Relaxed surfaces of As9Cd10LaCa11Se9 (Cm)

Miller indices refer to the conventional cell with roughly a = 7.5 Å, b = 13.0 Å, c = 21.1 Å, beta = 96.8°. A slab's termination, or an adsorbate's site, needn't be the most stable one. Unless it was free, the lattice is the bulk crystal's, which may come from another functional.

A (001) slab (9 As, 11 Ca, 10 Cd, 1 La and 9 Se atoms), relaxed in r2SCAN+rVV10 with the first 21 atoms held:
40
Lattice="7.4781 0 0 -3.737 6.4774 0 0 0 34.6429" pbc="T T F"
Se 1.247 2.158 12.136
Se 4.984 4.316 12.135
Se 1.248 6.474 12.135
Ca 3.738 2.158 13.782
Ca 0.001 4.316 13.782
Ca 3.739 6.475 13.782
Se 6.229 2.157 15.461
Se 2.494 4.319 15.46
Se -1.244 6.473 15.461
Ca 4.984 0 17.111
Ca 1.245 2.155 17.103
Ca -2.491 4.317 17.111
Se 0.008 0.013 18.783
Se 3.729 2.153 18.78
Se 0.001 4.306 18.78
Ca 6.224 2.159 20.514
Ca -1.24 6.47 20.514
La 2.496 4.322 20.612
As 4.98 0.026 22.173
As -2.466 4.327 22.173
As 1.234 2.137 22.259
Cd 1.246 2.157 7.998
Cd 4.985 4.316 7.998
Cd 1.247 6.475 7.998
As 3.738 2.157 8.662
As 0 4.316 8.662
As 3.74 6.475 8.661
Ca 6.231 2.157 10.474
Ca 2.493 4.316 10.473
Ca -1.246 6.475 10.474
Cd 3.953 2.176 23.358
Cd -0.091 4.512 23.358
Cd 3.628 6.282 23.373
Cd 1.249 2.163 24.825
As 0.019 0.033 26.075
As 3.701 2.165 26.072
As 0.026 4.288 26.072
Cd 6.164 2.163 26.496
Cd 2.53 4.381 26.524
Cd -1.207 6.42 26.496

A (010) slab (18 As, 22 Ca, 20 Cd, 2 La and 18 Se atoms), relaxed in r2SCAN+rVV10 with the first 26 atoms held:
80
Lattice="7.4801 0 0 -2.4925 20.9971 0 0 0 26.7202" pbc="T T F"
Cd 4.994 0.851 12.275
Cd -0.008 2.848 12.268
As 4.979 3.773 12.291
Ca 2.491 5.489 12.281
Se -0.003 7.162 12.28
Ca 4.986 8.81 12.28
Se 2.491 10.488 12.283
Ca 0 12.138 12.282
Se 4.977 13.808 12.275
Ca 2.49 15.541 12.289
As 0.021 17.201 12.299
As -2.472 20.992 12.311
Cd 5.088 18.308 12.425
Cd 1.348 18.308 14.296
Cd 1.254 0.851 14.445
As 1.239 3.773 14.43
Ca 6.231 5.489 14.439
Se 3.737 7.162 14.44
Ca 1.246 8.81 14.44
Se 6.231 10.488 14.437
Ca 3.74 12.138 14.438
Se 1.237 13.808 14.445
Ca -1.25 15.541 14.432
As 3.761 17.201 14.422
As 1.268 20.992 14.409
Cd 3.732 2.848 14.452
As 7.418 0.223 7.549
As 4.779 3.661 7.681
Cd -0.847 19.284 7.744
Cd 4.72 0.993 7.817
As 0.334 17.09 7.795
Se -0.094 7.162 8.065
Se 2.519 10.466 8.083
Se 5.115 13.767 8.068
Cd -0.288 2.805 8.21
Ca 2.304 5.516 8.179
Ca 2.789 15.631 8.191
Ca 4.959 8.837 8.272
Ca 0.104 12.153 8.267
Cd 3.845 19.933 9.664
La -1.195 15.712 10.021
As 1.208 20.921 9.993
Cd 1.213 0.785 10.087
Cd 3.828 2.853 10.069
As 1.266 3.729 10.109
Ca 6.227 5.471 10.083
Se 3.719 7.099 10.126
Ca 1.243 8.814 10.094
Ca 3.772 12.166 10.101
Se 1.339 13.875 10.113
Cd 1.207 18.165 10.117
Se -1.225 10.483 10.173
As 3.827 17.373 10.179
Se 2.515 10.483 16.548
As 0.087 17.373 16.541
Cd 4.953 0.785 16.633
As 5.007 3.729 16.611
Ca 2.487 5.471 16.637
Se -0.021 7.099 16.594
Ca 4.983 8.814 16.627
Ca 0.032 12.166 16.619
Se 5.079 13.875 16.607
Cd 4.947 18.165 16.603
Cd 0.088 2.853 16.651
La 2.545 15.712 16.7
As 4.948 20.921 16.727
Cd 0.105 19.933 17.057
Ca 1.219 8.837 18.449
Cd 3.452 2.805 18.51
Ca 6.044 5.516 18.541
Ca 3.844 12.153 18.453
Ca -0.951 15.631 18.529
Se -1.221 10.466 18.637
Se 3.646 7.162 18.655
Se 1.375 13.767 18.652
Cd 0.98 0.993 18.903
As 4.074 17.09 18.925
As 1.039 3.661 19.039
Cd 2.894 19.284 18.976
As 3.678 0.223 19.171

A (10-1) slab (27 As, 33 Ca, 30 Cd, 3 La and 27 Se atoms), relaxed in r2SCAN+rVV10 with the first 61 atoms held:
120
Lattice="12.9513 0 0 0 21.5814 0 0 0 29.2051" pbc="T T F"
As 2.176 17.604 12.116
As 10.775 17.604 12.116
As 6.476 17.678 12.052
Se 0 10.78 12.435
Se 4.315 10.78 12.431
Se 8.636 10.78 12.431
As 0 21.575 12.397
As 4.287 0 12.453
As 8.665 0 12.453
As 2.168 3.957 12.766
As 6.476 3.967 12.779
As 10.783 3.957 12.766
Cd 0 18.936 12.876
Cd 4.173 18.989 13.151
Cd 8.778 18.989 13.151
Ca 2.159 12.674 13.266
Ca 6.476 12.666 13.264
Ca 10.792 12.674 13.266
Cd 6.476 1.116 13.439
Cd 2.153 1.117 13.455
Cd 10.799 1.117 13.455
Ca 0 5.916 13.587
Ca 4.317 5.916 13.587
Ca 8.635 5.916 13.587
Se 0 14.593 14.108
Se 4.323 14.584 14.083
Se 8.628 14.584 14.083
Se 2.157 7.832 14.413
Se 6.476 7.834 14.415
Se 10.794 7.832 14.413
Ca 2.166 16.561 14.902
Ca 10.785 16.561 14.902
La 6.476 16.658 14.887
Cd 0 21.142 15.098
Ca 0 9.723 15.245
Ca 4.318 9.724 15.246
Ca 8.634 9.724 15.246
Cd 2.146 3.633 15.405
Cd 6.476 3.64 15.42
Cd 10.805 3.633 15.405
As 0 18.542 15.691
As 4.299 18.469 15.754
As 8.652 18.469 15.754
As 6.476 0.858 16.035
As 2.189 0.864 16.091
As 10.762 0.864 16.091
Se 2.161 11.644 16.07
Se 6.476 11.645 16.074
Se 10.791 11.644 16.07
As 0 4.831 16.418
As 4.307 4.821 16.405
As 8.644 4.821 16.405
Cd 6.476 19.801 16.515
Cd 2.302 19.853 16.79
Cd 10.649 19.853 16.79
Ca 0 13.53 16.903
Ca 4.316 13.538 16.905
Ca 8.635 13.538 16.905
Cd 0 1.981 17.078
Cd 4.323 1.982 17.094
Cd 8.628 1.982 17.094
Cd 0 19.632 7.296
As 2.183 20.878 8.275
As 10.769 20.878 8.275
As 0 17.246 8.365
As 6.476 20.823 8.403
Cd 6.476 1.876 8.668
Cd 2.187 1.96 8.651
Cd 10.764 1.96 8.651
As 0 3.345 8.983
As 4.329 3.383 8.963
As 8.622 3.383 8.963
Cd 0 0.11 9.727
Cd 1.771 18.726 9.766
Cd 11.181 18.726 9.766
Cd 4.283 21.549 9.784
Cd 8.668 21.549 9.784
Ca 0 12.238 10.048
Ca 2.175 5.172 10.094
Ca 6.476 5.157 10.094
Ca 10.776 5.172 10.094
Se 2.18 13.838 10.528
Se 10.771 13.838 10.528
Se 0 7.135 10.796
Se 4.331 7.074 10.821
Se 8.62 7.074 10.821
Cd 6.476 19.984 10.9
La 0 15.893 11.008
Ca 4.142 15.78 11.449
Ca 8.809 15.78 11.449
Cd 4.332 2.823 11.593
Cd 8.62 2.823 11.593
Cd 0 2.868 11.628
Ca 2.239 8.813 11.777
Ca 10.713 8.813 11.777
Ca 6.476 8.877 11.764
Ca 2.172 6.74 17.122
Ca 10.78 6.74 17.122
Ca 6.476 6.76 17.125
Se 2.163 15.418 17.662
Se 10.789 15.418 17.662
Se 6.476 15.675 17.777
Se 0 8.547 17.943
Se 4.354 8.584 17.978
Se 8.597 8.584 17.978
Ca 4.113 17.385 18.364
Ca 8.838 17.385 18.364
Ca 2.209 10.411 18.66
Ca 10.742 10.411 18.66
Ca 6.476 10.642 18.788
La 0 17.379 18.763
As 2.304 19.4 19.402
As 10.647 19.4 19.402
Se 0 12.122 19.509
Se 4.186 12.334 19.549
Se 8.765 12.334 19.549
Cd 0 20.496 19.526
Ca 1.983 13.967 20.237
Ca 10.968 13.967 20.237
Se 0 15.747 21.137

A (113) slab (27 As, 33 Ca, 30 Cd, 3 La and 27 Se atoms), relaxed in r2SCAN+rVV10 with the first 44 atoms held:
120
Lattice="7.4781 0 0 2.4864 30.1169 0 0 0 28.9132" pbc="T T F"
Se 8.715 21.244 12.034
As 7.459 6.164 12.061
Ca 2.487 18.526 12.336
As 4.971 0.525 12.378
Cd 2.486 6.792 12.649
Cd 3.721 9.725 12.578
Se 3.734 15.831 12.659
La 8.72 27.927 12.72
Se 2.494 25.097 12.921
Ca 4.98 13.115 12.966
Cd 0.173 1.21 13.136
As 6.216 10.371 13.24
Ca 3.731 22.39 13.21
As 3.719 4.667 13.527
Se 4.981 19.694 13.54
Ca 6.226 16.978 13.84
As 3.757 29.012 13.842
Cd 7.482 8.186 14.074
Ca 4.984 26.319 14.147
Cd 6.228 5.23 14.164
Se 7.474 14.281 14.167
Cd 4.983 2.369 14.304
Se 6.216 23.561 14.41
Ca 1.242 11.567 14.47
Ca 7.474 20.846 14.723
Cd 6.151 29.676 14.741
As 2.494 8.821 14.756
Se 8.72 18.15 15.043
As 7.513 3.091 15.051
Ca 2.488 15.43 15.347
As 7.466 27.452 15.36
Cd 3.741 6.626 15.596
Cd 2.5 3.686 15.665
Se 3.733 12.734 15.67
Ca 8.71 24.765 15.658
Se 2.488 22.018 15.911
Ca 4.982 10.02 15.976
Cd 2.397 28.362 16.037
As 6.234 7.282 16.244
Ca 3.734 19.297 16.229
Se 4.978 16.6 16.55
As 3.722 1.521 16.577
Ca 6.228 13.882 16.852
As 3.721 25.998 16.894
As 1.34 4.923 7.807
Ca 6.659 22.64 8.13
Se 7.691 20.172 8.167
La 2.715 2.388 8.335
As 2.683 15.054 8.262
Cd 5.14 10.594 8.449
Se 6.4 29.635 8.429
Cd 7.964 13.907 8.484
Cd 0.608 7.154 8.716
As 7.53 9.637 8.734
Ca 1.464 17.611 8.672
Se 8.732 24.263 8.946
Ca 7.629 27.149 8.929
Cd 3.505 5.613 9.205
As 5.123 3.519 9.339
Cd 3.636 12.799 9.296
Cd 2.574 10.073 9.444
Ca 2.464 21.394 9.493
Se 3.792 18.84 9.686
Ca 6.188 0.815 9.786
Se 2.541 28.095 9.926
As 6.159 13.415 10.149
Ca 4.854 16.05 10.055
Cd 7.584 4.28 10.178
As 3.724 7.888 10.431
Se 4.959 22.754 10.353
Ca 3.606 25.455 10.358
As 1.266 1.897 10.787
Ca 6.242 19.9 10.835
Cd 6.279 8.286 11.02
Cd 7.469 11.17 11.048
Se 7.454 17.29 11.098
Ca 5.001 29.389 11.086
Se 6.184 26.545 11.318
Cd 3.691 2.902 11.53
Ca 1.251 14.588 11.569
As 2.501 11.958 11.665
Ca 7.473 23.924 11.772
Cd 7.402 5.104 17.15
Se 7.494 11.204 17.097
Cd 6.252 2.068 17.183
La 5.024 23.291 17.287
Se 6.278 20.529 17.422
Ca 1.294 8.56 17.642
Cd 6.246 26.768 17.608
As 2.493 5.664 17.768
Ca 7.452 17.783 17.838
Cd 4.884 29.764 17.905
Se 8.715 15.186 18.012
As 9.732 29.842 18.281
As 7.457 24.473 18.524
Se 3.816 9.695 18.627
Ca 2.428 12.363 18.585
Ca 8.829 21.71 18.591
Se 2.445 19.031 18.837
Cd 3.622 3.508 18.895
Ca 5.03 7.097 18.873
Ca 3.767 16.287 19.123
Cd 2.492 24.972 19.08
As 6.194 3.992 19.25
Se 4.889 13.649 19.419
Cd 0.448 1.975 19.693
Ca 6.322 10.929 19.811
Cd 2.922 27.831 19.756
As 6.487 28.277 19.847
Ca 4.806 20.03 19.941
As 3.731 22.772 19.958
Se 7.371 8.039 20.132
Ca 0.968 5.433 20.298
Cd 5.395 24.811 20.349
Se 6.058 17.553 20.383
Ca 7.187 14.793 20.505
Cd 3.432 0.567 20.571
Se 8.408 12.395 20.975
As 2.422 2.782 21.162
As 4.864 27.164 21.335
